Relaxed point defects in Ba2Ta2O7 (Cmcm)

Each is one defect in a periodic cell, named by the atoms that it adds and removes. Nearby atoms may have rearranged, and its site needn't be the most stable one. Unless it was free, the lattice is the bulk crystal's, which may come from another functional.

K in place of one Ba atom (Ba15KO56Ta16, charge +3), loosely relaxed in HSE06:
88
Lattice="8.0834 0 5.8824 -8.0834 0 5.8824 2.0209 -13.6843 0" pbc="T T T"
O 2.088 -7.462 0.741
O 0.082 -9.516 1.327
Ba -0.025 -12.28 1.44
Ta 2.061 -9.605 1.499
K 1.953 -4.707 1.533
Ta -0.008 -1.537 1.483
O 2.031 -1.384 1.463
O 2.082 -7.877 2.394
O -1.99 -8.12 2.761
O 2.033 -13.623 2.911
O -1.995 -10.948 2.923
O 2.036 -10.834 2.901
O -0.015 -2.726 2.933
O 4.042 -2.728 2.948
O -4.032 -0.043 2.957
O 0.004 -5.602 3.133
O 4.011 -5.595 3.08
Ta 6.07 -12.1 4.335
Ba -3.967 -8.714 4.301
Ba 0.045 -7.943 4.336
Ba 4.044 -7.946 4.316
Ta -4.068 -4.152 4.27
O -4.034 -12.272 4.381
O 0.029 -12.301 4.378
O 4.058 -12.292 4.37
Ta -1.995 -12.163 4.376
Ta 4.025 -4.4 4.446
Ba -2 -1.436 4.413
Ba 2.032 -1.45 4.385
Ba 6.062 -1.445 4.405
Ta 2.041 -12.239 4.474
Ta 0.023 -4.401 4.489
O 2.014 -4.103 4.495
O 6.056 -4.115 4.452
O -2.065 -4.152 4.555
O 2.041 -13.638 5.821
O 6.081 -10.953 5.849
O -2.022 -10.94 5.833
O 2.045 -10.916 5.826
O -6.02 -10.742 5.757
O 0.019 -5.643 5.825
O 4.047 -5.648 5.788
O 8.087 -5.644 5.769
O -2.017 -8.043 5.928
O 6.052 -8.044 5.945
O 0 -2.71 5.893
O 4.042 -2.734 5.902
O 8.089 -2.711 5.887
O -4.027 -0.047 5.859
O 4.041 -0.019 5.924
O 2.056 -8.029 5.976
O -4.055 -2.912 5.971
O -4.902 -6.905 6.184
O -4.052 -9.559 7.24
Ta 6.07 -9.311 7.249
Ba -3.972 -12.313 7.306
Ba -0.003 -12.242 7.326
Ba 4.062 -12.231 7.343
O 4.071 -9.553 7.33
O 0.015 -9.541 7.273
Ta -1.951 -9.271 7.28
Ta 2.035 -9.294 7.29
Ba -2.123 -5.652 7.292
Ta 4.038 -1.454 7.264
O -2.006 -1.362 7.343
Ba 6.089 -5.683 7.419
Ta -4.026 -1.558 7.365
Ta 0.006 -1.587 7.384
O 2.022 -1.362 7.374
O 6.061 -1.355 7.357
Ba 2.045 -5.677 7.456
O -1.975 -8.043 8.637
O 2.057 -8.106 8.693
O -2.008 -13.673 8.81
O 2.025 -13.655 8.831
O -2.016 -10.896 8.797
O 2.044 -10.932 8.789
O 4.071 -2.865 8.78
O 0.006 -2.754 8.816
O -0.073 -5.628 8.95
O 4.072 -5.785 9.379
Ta 2.021 -12.18 10.219
O 0.002 -12.285 10.272
Ba 0.035 -7.968 10.295
Ta -0.055 -4.413 10.331
O 2.045 -4.119 10.291
Ba 1.994 -1.403 10.314
O 2.028 -13.588 11.747

K in place of one Ba atom (Ba15KO56Ta16, charge +2, atomic moments summing to 0.9 μB), loosely relaxed in HSE06:
88
Lattice="8.0834 0 5.8824 -8.0834 0 5.8824 2.0209 -13.6843 0" pbc="T T T"
O 2.025 -7.636 0.799
Ba -0.068 -12.329 1.466
Ta 2.021 -9.686 1.466
O 0.075 -9.48 1.465
K 2.036 -4.75 1.467
Ta -0.003 -1.552 1.467
O 2.029 -1.386 1.465
O 2.023 -7.64 2.14
O -2.039 -8.063 2.815
O -2.029 -13.682 2.946
O 2.025 -13.631 2.932
O -1.991 -10.928 2.94
O 4.05 -2.786 2.916
O 0.008 -2.75 2.923
O 2.019 -10.824 2.954
O 0.078 -5.684 3.074
O 3.977 -5.687 3.091
O -4.048 -12.299 4.408
O 0.009 -12.304 4.405
O 4.035 -12.299 4.403
Ta -2.019 -12.154 4.406
Ta 6.065 -12.153 4.409
Ba -4.035 -8.02 4.417
Ba -0.009 -8.018 4.393
Ba 4.049 -8.017 4.396
Ta -4.053 -4.454 4.396
Ta 0.013 -4.453 4.4
Ta 4.032 -4.453 4.419
O -2.018 -4.19 4.383
O 6.065 -4.188 4.428
Ba -2.047 -1.495 4.393
Ba 2.049 -1.478 4.401
Ba 6.037 -1.495 4.421
Ta 2.022 -12.26 4.496
O 2.021 -4.143 4.5
O -4.106 -5.688 5.723
O -0.03 -5.692 5.748
O 8.16 -5.682 5.742
O 2.022 -13.678 5.835
O 4.064 -5.698 5.762
O 6.055 -13.68 5.869
O -6.058 -13.63 5.882
O 2.023 -10.951 5.871
O -2.046 -10.933 5.877
O 6.09 -10.928 5.875
O -6.062 -10.822 5.859
O -4.031 -2.786 5.898
O -0.019 -2.783 5.898
O 4.046 -2.769 5.902
O 8.089 -2.75 5.891
O -4.036 -0.007 5.872
O -2.005 -8.067 5.999
O 2.019 -8.085 5.986
O 6.043 -8.063 6.001
Ba -3.971 -12.333 7.349
Ba -0.028 -12.264 7.348
Ba 4.07 -12.262 7.348
O -0.006 -9.558 7.344
O 4.047 -9.556 7.35
O -4.117 -9.485 7.35
Ta -1.967 -9.309 7.348
Ta 2.019 -9.313 7.348
Ta 6.009 -9.304 7.348
Ba -2.095 -5.594 7.348
Ba 2.015 -5.585 7.348
Ta -4.025 -1.571 7.349
Ta -0.002 -1.628 7.348
Ta 4.031 -1.572 7.349
O -2.003 -1.364 7.349
O 1.997 -1.373 7.346
O 6.065 -1.37 7.349
Ba 6.13 -5.583 7.351
O -2.002 -8.069 8.699
O 2.015 -8.085 8.71
O 2.021 -10.951 8.825
O -2.041 -10.934 8.819
O -0.018 -2.783 8.798
O 4.044 -2.77 8.793
O -4.035 -0.007 8.825
O 2.022 -13.678 8.859
O -0.029 -5.691 8.95
O 4.062 -5.7 8.936
Ta 2.021 -12.259 10.2
O 2.021 -4.142 10.198
O 0.009 -12.304 10.294
Ba -0.009 -8.015 10.306
Ta 0.012 -4.452 10.298
Ba 2.049 -1.478 10.296

K in place of one Ba atom (Ba15KO56Ta16, charge +1), loosely relaxed in HSE06:
88
Lattice="8.0834 0 5.8824 -8.0834 0 5.8824 2.0209 -13.6843 0" pbc="T T T"
O 2.025 -13.624 0.008
O 2.023 -7.774 0.739
Ba -0.063 -12.318 1.465
O 0.015 -9.587 1.464
Ta 2.019 -9.63 1.466
K 2.036 -4.941 1.466
Ta -0.001 -1.543 1.466
O 2.028 -1.382 1.464
O 2.022 -7.787 2.228
O -2.065 -8.08 2.821
O 2.025 -13.626 2.924
O -2.019 -10.949 2.942
O 4.048 -2.776 2.92
O 0.007 -2.732 2.929
O 2.019 -10.803 2.997
O 0.046 -5.653 3.061
O 4.01 -5.663 3.078
Ba 0.026 -8.008 4.314
Ba 4.016 -8.013 4.318
O -4.049 -12.308 4.415
O 0.009 -12.312 4.397
O 4.034 -12.308 4.395
Ta -2.02 -12.158 4.406
Ta 6.064 -12.157 4.408
Ta -4.05 -4.437 4.402
Ta 0.012 -4.432 4.395
Ta 4.034 -4.437 4.411
O -2.019 -4.168 4.389
O 6.065 -4.166 4.425
Ba -2.041 -1.479 4.396
Ba 2.042 -1.466 4.403
Ba 6.043 -1.478 4.417
Ta 2.021 -12.226 4.475
Ba -4.069 -8.015 4.496
O 2.021 -4.133 4.479
O -4.076 -5.665 5.734
O -0.014 -5.682 5.734
O 4.05 -5.691 5.747
O 2.022 -13.675 5.841
O -6.062 -10.799 5.814
O 8.13 -5.652 5.751
O -2.018 -10.952 5.874
O 2.024 -10.956 5.878
O 6.06 -10.948 5.872
O -4.034 -2.776 5.893
O -0.015 -2.768 5.897
O 4.044 -2.766 5.9
O 8.09 -2.731 5.884
O -4.037 -0.013 5.872
O 4.037 -0.006 5.872
O -1.98 -8.081 5.994
O 2.018 -8.083 5.983
O 6.02 -8.078 5.997
Ba -3.977 -12.32 7.348
Ba -0.017 -12.266 7.348
Ba 4.058 -12.264 7.348
O -4.056 -9.59 7.348
O 0.007 -9.582 7.344
Ta -1.973 -9.32 7.348
Ta 2.017 -9.309 7.348
Ta 6.011 -9.318 7.349
Ba -2.064 -5.631 7.346
Ba 2.017 -5.616 7.349
Ba 6.1 -5.623 7.348
Ta -4.032 -1.569 7.348
Ta -0.004 -1.603 7.347
Ta 4.033 -1.567 7.348
O -2.007 -1.364 7.348
O 2.003 -1.371 7.347
O 6.066 -1.373 7.348
O 4.032 -9.579 7.35
O -1.976 -8.083 8.703
O 2.014 -8.084 8.715
O -2.015 -10.952 8.823
O 2.02 -10.956 8.818
O -0.014 -2.766 8.799
O 4.044 -2.768 8.795
O -4.037 -0.013 8.823
O 4.037 -0.008 8.825
O 2.021 -13.674 8.855
O 4.05 -5.692 8.949
O -0.015 -5.681 8.961
Ta 2.02 -12.226 10.22
O 2.021 -4.132 10.215
O 0.008 -12.311 10.302
Ta 0.011 -4.431 10.3
Ba 2.042 -1.466 10.293
Ba 0.025 -8.006 10.386

K in place of one Ba atom (Ba15KO56Ta16, atomic moments summing to 0.8 μB), loosely relaxed in HSE06:
88
Lattice="8.0834 0 5.8824 -8.0834 0 5.8824 2.0209 -13.6843 0" pbc="T T T"
K 2.022 -5.659 1.445
Ba 0.009 -12.243 1.468
O -0.013 -9.543 1.457
Ta 2.017 -9.288 1.485
Ta 0.001 -1.548 1.469
O 2.027 -1.374 1.461
O -2.049 -8.054 2.806
O 2.007 -8.091 2.842
O 2.02 -10.956 2.94
O 0.001 -2.755 2.929
O 4.043 -2.744 2.935
O 0.005 -0.007 2.941
O -2.032 -10.928 2.957
O -4.038 -0.015 2.951
O 0.023 -5.646 3.102
O 4.026 -5.638 3.081
O -4.041 -12.301 4.402
O 0 -12.311 4.412
O 4.05 -12.313 4.406
Ta -2.016 -12.154 4.407
Ta 2.025 -12.144 4.409
Ta 6.063 -12.131 4.403
Ba -4.049 -8.59 4.399
Ba -0.01 -8.008 4.407
Ba 4.035 -8.021 4.39
Ta 0.028 -4.391 4.408
Ta 4.03 -4.399 4.406
Ta -4.057 -4.248 4.382
O -2.031 -4.115 4.403
O 6.06 -4.129 4.403
Ba -1.999 -1.424 4.408
Ba 2.016 -1.435 4.411
Ba 6.065 -1.442 4.407
O 2.024 -4.115 4.485
O -4.074 -5.737 5.572
O 8.087 -5.63 5.732
O -0.008 -5.617 5.778
O 4.062 -5.62 5.78
O 2.023 -13.667 5.88
O -6.047 -10.941 5.865
O -2.03 -10.929 5.86
O 2.026 -10.913 5.856
O 6.058 -10.928 5.862
O -4.038 -2.82 5.914
O -0.011 -2.73 5.894
O 4.052 -2.732 5.893
O 8.079 -2.747 5.882
O -4.045 -0.022 5.871
O 4.044 0 5.898
O -6.018 -8.114 5.983
O -2.065 -8.046 6.007
O 2.019 -8.004 6.016
O 6.065 -8.02 6.011
Ba -4.047 -12.25 7.348
Ba 0.004 -12.236 7.345
Ba 4.035 -12.237 7.349
O 0.002 -9.527 7.33
O 4.038 -9.547 7.343
Ta 2.015 -9.274 7.33
Ta 6.07 -9.284 7.33
Ba -2.061 -5.623 7.334
Ta -0.005 -1.533 7.349
Ta 4.043 -1.512 7.322
O -2.031 -1.361 7.344
O -4.026 -9.562 7.372
Ta -2.021 -9.28 7.362
Ba 2.022 -5.605 7.377
Ba 6.111 -5.625 7.378
Ta -4.045 -1.532 7.369
O 2.026 -1.366 7.356
O 6.067 -1.366 7.356
O -2.001 -8.021 8.686
O 2.047 -8.038 8.683
O 2.018 -13.665 8.818
O -2.006 -10.924 8.835
O 2.027 -10.904 8.846
O 4.055 -2.803 8.777
O -0.015 -2.728 8.806
O -4.044 -0.004 8.812
O -0.024 -5.622 8.934
O 4.059 -5.745 9.127
O 2.029 -4.091 10.207
O -0.006 -12.315 10.293
Ta 2.014 -12.147 10.289
Ba 0.033 -7.996 10.314
Ta -0.014 -4.385 10.296
Ba 1.997 -1.411 10.286
O 0.003 0 11.756

K in place of one Ba atom (Ba15KO56Ta16, charge -1), loosely relaxed in HSE06:
88
Lattice="8.0834 0 5.8824 -8.0834 0 5.8824 2.0209 -13.6843 0" pbc="T T T"
Ba 0 -12.248 1.466
O -0.015 -9.555 1.461
Ta 2.019 -9.305 1.467
K 2.022 -5.618 1.47
Ta -0.001 -1.552 1.468
O 2.024 -1.369 1.465
O 2.016 -8.114 2.834
O -2.022 -8.034 2.802
O -2.019 -13.674 2.938
O 2.019 -10.966 2.938
O -0.004 -2.762 2.925
O 4.046 -2.754 2.927
O 0.004 -0.016 2.94
O -2.022 -10.926 2.953
O 0.02 -5.664 3.097
O 4.027 -5.66 3.093
O -4.04 -12.314 4.404
O 0 -12.319 4.41
O 4.043 -12.317 4.406
Ta 2.021 -12.152 4.409
Ta -2.021 -12.147 4.407
Ta 6.063 -12.147 4.409
Ba -4.048 -8.03 4.416
Ba 0.002 -8.038 4.403
Ba 4.035 -8.032 4.397
Ta -4.051 -4.408 4.418
Ta 0.014 -4.41 4.403
Ta 4.034 -4.408 4.402
O -2.019 -4.145 4.412
O 6.063 -4.143 4.407
Ba -2.021 -1.454 4.409
Ba 6.062 -1.453 4.409
Ba 2.019 -1.45 4.41
O 2.022 -4.126 4.486
O -4.058 -5.657 5.727
O 8.104 -5.66 5.724
O -0.014 -5.642 5.765
O 4.061 -5.64 5.763
O -2.024 -13.681 5.877
O 2.022 -13.677 5.878
O 6.064 -13.674 5.875
O -6.061 -10.963 5.875
O -2.015 -10.929 5.863
O 2.023 -10.921 5.857
O 6.055 -10.924 5.86
O -4.036 -2.751 5.886
O 8.078 -2.758 5.887
O -0.01 -2.744 5.899
O 4.052 -2.742 5.898
O -6.061 -8.11 5.985
O -2.024 -8.036 6.016
O 2.022 -8.025 6.02
O 6.056 -8.033 6.016
Ba -4.042 -12.251 7.35
Ba -0.001 -12.241 7.35
Ba 4.038 -12.237 7.35
O 0.003 -9.541 7.343
Ta -2.026 -9.289 7.349
Ta -4.049 -1.546 7.35
Ta -0.007 -1.537 7.349
Ta 4.039 -1.537 7.35
O -2.024 -1.36 7.349
O 2.024 -1.362 7.349
O 6.071 -1.363 7.349
O -4.029 -9.557 7.353
O 4.037 -9.541 7.355
Ta 2.017 -9.28 7.351
Ta 6.062 -9.285 7.35
Ba -2.067 -5.594 7.351
Ba 2.025 -5.567 7.352
Ba 6.115 -5.59 7.351
O -2.019 -8.038 8.684
O 2.015 -8.026 8.683
O 2.021 -13.676 8.818
O -2.012 -10.931 8.832
O 2.019 -10.922 8.839
O -0.009 -2.742 8.8
O 4.053 -2.743 8.799
O -4.044 -0.001 8.817
O -0.014 -5.64 8.937
O 4.062 -5.639 8.939
O 2.022 -4.124 10.215
O -0.001 -12.318 10.291
Ta 2.02 -12.154 10.29
Ba 0.002 -8.032 10.305
Ta 0.014 -4.407 10.298
Ba 2.019 -1.447 10.289
O 0.005 -0.012 11.753
